Relaxed structures: Pnma Ru2Si(001) on P63/mmc GaSe(0001)

4 cells of Ru2Si(001) on 7 of GaSe(0001), with [1-10] along [1-100]; the film is strained by +3.4% and −1.7% in the plane and −0.7% along its normal. The learned potential PET-MAD placed the film on the substrate, for up to three pairs of terminations. DFT then relaxed up to 6 Å on each side of the interface, with the rest of the substrate held and the rest of the film rigid, and the same atoms of each slab alone.

The interface (42 Ga, 64 Ru, 42 Se and 32 Si atoms), relaxed in r2SCAN+rVV10:
180
Lattice="0 6.5082 0 -13.1512 -3.2541 0 0 0 50.4" pbc="T T F"
Se -9.395 -1.081 6.992
Se -5.637 -1.081 6.992
Se -11.274 2.173 6.992
Se -7.516 2.173 6.992
Se -3.759 2.173 6.992
Se -0.001 2.173 6.992
Se -1.88 5.427 6.992
Ga -11.275 -2.167 8.155
Ga -9.396 1.087 8.155
Ga -5.638 1.087 8.155
Ga -1.881 1.087 8.155
Ga -7.517 4.341 8.155
Ga -3.76 4.341 8.155
Ga -0.002 4.341 8.155
Ga -11.271 -2.17 10.596
Ga -9.393 1.085 10.596
Ga -5.635 1.085 10.596
Ga -1.878 1.084 10.596
Ga -7.514 4.339 10.596
Ga -3.756 4.339 10.596
Ga 0.001 4.339 10.596
Se -9.394 -1.085 11.757
Se -5.636 -1.085 11.757
Se -11.273 2.169 11.757
Se -7.515 2.169 11.757
Se -3.757 2.169 11.757
Se 0 2.169 11.757
Se -1.879 5.423 11.757
Se -11.273 -2.169 15.017
Se -9.394 1.085 15.017
Se -5.636 1.085 15.017
Se -1.879 1.085 15.017
Se -7.515 4.339 15.017
Se -3.757 4.339 15.017
Se 0 4.339 15.017
Ga -9.394 -1.085 16.176
Ga -5.636 -1.085 16.176
Ga -11.273 2.169 16.176
Ga -7.515 2.169 16.176
Ga -3.757 2.169 16.176
Ga 0 2.169 16.176
Ga -1.879 5.423 16.176
Ga -9.394 -1.085 18.61
Ga -5.636 -1.085 18.61
Ga -11.273 2.169 18.61
Ga -7.515 2.169 18.61
Ga -3.757 2.169 18.61
Ga 0 2.169 18.61
Ga -1.879 5.423 18.61
Se -11.273 -2.169 19.769
Se -9.394 1.085 19.769
Se -5.636 1.085 19.769
Se -1.879 1.085 19.769
Se -7.515 4.339 19.769
Se -3.757 4.339 19.769
Se 0 4.339 19.769
Se -9.394 -1.085 23.029
Se -5.636 -1.085 23.029
Se -11.273 2.169 23.029
Se -7.515 2.169 23.029
Se -3.757 2.169 23.029
Se 0 2.169 23.029
Se -1.879 5.423 23.029
Ga -11.278 -2.167 24.154
Ga -9.382 1.089 24.172
Ga -5.638 1.084 24.178
Ga -1.871 1.084 24.193
Ga -7.525 4.334 24.207
Ga -3.756 4.347 24.174
Ga -0.014 4.33 24.224
Ga -11.308 -2.152 26.562
Ga -9.362 1.12 26.606
Ga -5.63 1.08 26.603
Ga -1.908 1.065 26.63
Ga -3.782 4.343 26.6
Ga -7.533 4.343 26.671
Ga -0.076 4.297 26.709
Se -11.276 2.181 27.71
Se -5.644 -1.082 27.795
Se -9.476 -1.023 27.807
Se -3.768 2.186 27.752
Se -13.141 -1.187 27.861
Se -7.447 2.178 27.884
Se -1.984 5.438 27.901
Ru -9.641 0.154 30.215
Ru -13.094 -2.079 30.348
Ru -6.527 2.711 30.307
Ru -3.168 5.129 30.258
Si -8.15 -1.764 30.573
Si -4.928 0.776 30.569
Si -11.549 2.452 30.567
Si -1.675 3.193 30.583
Ru -12.043 0.007 31.148
Ru -2.305 0.771 31.183
Ru -8.946 2.272 31.178
Ru -5.546 4.838 31.188
Ru -10.415 -2.147 31.648
Ru -0.574 5.188 31.635
Ru -7.138 0.281 31.66
Ru -3.886 2.737 31.659
Si -9.49 -0.077 32.61
Si -2.889 4.779 32.625
Si -12.758 -2.541 32.66
Si -6.182 2.327 32.652
Ru -4.451 0.2 32.807
Ru -11.062 1.867 32.832
Ru -1.152 2.646 32.79
Ru -7.716 4.234 32.791
Ru -11.612 -0.686 33.677
Ru -1.754 0.104 33.688
Ru -8.333 1.72 33.703
Ru -5.028 4.176 33.708
Si -6.578 -0.454 33.95
Si -3.267 2.01 33.947
Si -9.839 3.65 33.946
Si -0.033 4.463 33.944
Ru -8.885 -0.818 34.838
Ru -5.592 1.617 34.853
Ru -12.166 3.262 34.862
Ru -2.31 4.066 34.854
Ru -3.96 -0.415 35.387
Ru -10.535 1.212 35.387
Ru -0.672 2.026 35.387
Ru -7.247 3.653 35.387
Si -11.476 -0.864 36.25
Si -1.613 -0.05 36.25
Si -8.188 1.577 36.25
Si -4.9 4.017 36.25
Ru -6.667 -0.323 36.441
Ru -3.379 2.117 36.441
Ru -9.955 3.744 36.441
Ru -0.091 4.558 36.441
Ru -12.675 -2.623 37.446
Ru -9.387 -0.182 37.446
Ru -6.099 2.258 37.446
Ru -2.811 4.699 37.446
Si -4.576 0.354 37.632
Si -11.152 1.981 37.632
Si -1.288 2.795 37.632
Si -7.864 4.422 37.632
Ru -12.089 -0.092 38.495
Ru -2.225 0.721 38.495
Ru -8.801 2.348 38.495
Ru -5.513 4.789 38.495
Ru -10.453 -2.135 39.019
Ru -7.165 0.305 39.019
Ru -3.877 2.746 39.019
Ru -0.589 5.186 39.019
Si -12.787 -2.504 39.927
Si -9.499 -0.063 39.927
Si -6.211 2.377 39.927
Si -2.923 4.818 39.927
Ru -4.454 0.222 40.179
Ru -11.03 1.849 40.179
Ru -1.166 2.663 40.179
Ru -7.742 4.29 40.179
Ru -11.597 -0.725 41.07
Ru -1.734 0.088 41.07
Ru -8.309 1.715 41.07
Ru -5.021 4.156 41.07
Si -6.574 -0.402 41.201
Si -3.287 2.039 41.201
Si -9.862 3.666 41.201
Si 0.001 4.479 41.201
Ru -8.941 -0.765 42.252
Ru -5.653 1.675 42.252
Ru -12.229 3.303 42.252
Ru -2.365 4.116 42.252
Ru -3.94 -0.423 42.733
Ru -10.515 1.204 42.733
Ru -0.652 2.017 42.733
Ru -7.227 3.644 42.733
Si -11.096 -1.293 43.377
Si -7.808 1.148 43.377
Si -4.52 3.588 43.377
Si -1.232 6.029 43.377
Ru -6.264 -0.802 43.451
Ru -12.84 0.825 43.451
Ru -2.976 1.638 43.451
Ru -9.552 3.265 43.451

The strained slab of Pnma Ru2Si(001) alone (64 Ru and 32 Si atoms), relaxed in r2SCAN+rVV10:
96
Lattice="0 6.5082 0 -13.1512 -3.2541 0 0 0 26.88" pbc="T T F"
Ru -13.09 -2.119 6.895
Ru -9.802 0.323 6.895
Ru -6.515 2.764 6.895
Ru -3.226 5.203 6.895
Si -8.248 -1.637 6.987
Si -4.96 0.804 6.988
Si -11.536 2.43 6.987
Si -1.672 3.244 6.987
Ru -12.206 0.025 7.696
Ru -2.342 0.839 7.696
Ru -8.918 2.466 7.696
Ru -5.629 4.907 7.696
Ru -10.475 -2.095 8.125
Ru -7.186 0.345 8.125
Ru -3.899 2.786 8.126
Ru -0.611 5.226 8.125
Si -12.802 -2.489 9.162
Si -9.514 -0.049 9.162
Si -6.226 2.392 9.162
Si -2.939 4.833 9.162
Ru -4.497 0.266 9.291
Ru -11.072 1.892 9.29
Ru -1.209 2.706 9.291
Ru -7.784 4.333 9.29
Ru -11.649 -0.657 10.202
Ru -1.785 0.156 10.202
Ru -8.361 1.783 10.202
Ru -5.074 4.224 10.202
Si -6.609 -0.377 10.439
Si -3.321 2.063 10.439
Si -9.896 3.69 10.439
Si -0.033 4.504 10.439
Ru -8.916 -0.767 11.355
Ru -5.628 1.673 11.355
Ru -12.204 3.3 11.355
Ru -2.341 4.114 11.355
Ru -3.993 -0.367 11.887
Ru -10.568 1.26 11.887
Ru -0.705 2.074 11.887
Ru -7.28 3.701 11.887
Si -11.509 -0.815 12.75
Si -1.645 -0.002 12.75
Si -8.221 1.625 12.75
Si -4.933 4.066 12.75
Ru -6.7 -0.275 12.941
Ru -3.412 2.166 12.941
Ru -9.988 3.792 12.941
Ru -0.124 4.606 12.941
Ru -12.708 -2.575 13.945
Ru -9.42 -0.134 13.945
Ru -6.132 2.306 13.945
Ru -2.844 4.747 13.945
Si -4.609 0.402 14.131
Si -11.185 2.03 14.131
Si -1.321 2.843 14.131
Si -7.897 4.47 14.131
Ru -12.122 -0.044 14.995
Ru -2.258 0.769 14.995
Ru -8.834 2.396 14.995
Ru -5.546 4.837 14.995
Ru -10.486 -2.087 15.518
Ru -7.198 0.353 15.518
Ru -3.91 2.794 15.518
Ru -0.622 5.234 15.518
Si -12.82 -2.456 16.427
Si -9.532 -0.015 16.427
Si -6.244 2.426 16.427
Si -2.956 4.866 16.427
Ru -4.487 0.27 16.679
Ru -11.062 1.897 16.679
Ru -1.199 2.711 16.679
Ru -7.775 4.338 16.679
Ru -11.63 -0.677 17.57
Ru -1.767 0.136 17.57
Ru -8.342 1.763 17.57
Ru -5.054 4.204 17.57
Si -6.607 -0.354 17.7
Si -3.319 2.087 17.7
Si -9.895 3.714 17.7
Si -0.032 4.528 17.7
Ru -8.974 -0.717 18.752
Ru -5.686 1.724 18.752
Ru -12.262 3.351 18.752
Ru -2.398 4.164 18.752
Ru -3.973 -0.375 19.232
Ru -10.548 1.252 19.232
Ru -0.685 2.066 19.232
Ru -7.26 3.693 19.232
Si -11.129 -1.245 19.877
Si -7.841 1.196 19.877
Si -4.553 3.636 19.877
Si -1.265 6.077 19.877
Ru -6.297 -0.754 19.95
Ru -12.873 0.873 19.95
Ru -3.009 1.687 19.95
Ru -9.585 3.314 19.95
